Relaxed structures: Ti2CO2

In Ti2CO2, one C atom in 5 was replaced by N, P or As. All runs used one cell of 25 atoms, in which the atoms and the lattice relaxed.

N substituting for C in Ti2CO2 (I-4m2), 1 in 5, relaxed in PBE+D3(BJ) (VASP):
{"group": "I-4", "cell": {"a": 7.298, "c": 11.516}, "sites": [["C", "8g", 0.1025, 0.6992, 0.5005], ["N", "2a", 0, 0, 0], ["O", "4e", 0, 0, 0.3218], ["O", "8g", 0.0962, 0.702, 0.1785], ["O", "8g", 0.1006, 0.7021, 0.8207], ["Ti", "4f", 0, 0.5, 0.6055], ["Ti", "8g", 0.0984, 0.2015, 0.3947], ["Ti", "8g", 0.1003, 0.1987, 0.103]]}

P substituting for C in Ti2CO2 (I-4m2), 1 in 5, spin-polarized, relaxed in PBE+D3(BJ) (VASP):
{"group": "I-4", "cell": {"a": 7.383, "c": 11.49}, "sites": [["C", "8g", 0.0971, 0.1953, 0.7396], ["O", "4f", 0, 0.5, 0.5734], ["O", "8g", 0.0912, 0.1959, 0.0751], ["O", "8g", 0.1299, 0.19, 0.4467], ["P", "2c", 0, 0.5, 0.25], ["Ti", "4e", 0, 0, 0.1528], ["Ti", "8g", 0.1093, 0.6902, 0.6514], ["Ti", "8g", 0.1113, 0.7377, 0.3877]]}

As substituting for C in Ti2CO2 (I-4m2), 1 in 5, spin-polarized, relaxed in PBE+D3(BJ) (VASP):
{"group": "I-4", "cell": {"a": 7.394, "c": 11.606}, "sites": [["As", "2c", 0, 0.5, 0.25], ["C", "8g", 0.0947, 0.1964, 0.7385], ["O", "4f", 0, 0.5, 0.5741], ["O", "8g", 0.0925, 0.194, 0.0772], ["O", "8g", 0.1307, 0.189, 0.4466], ["Ti", "4e", 0, 0, 0.1549], ["Ti", "8g", 0.111, 0.6885, 0.6515], ["Ti", "8g", 0.1161, 0.7454, 0.3912]]}
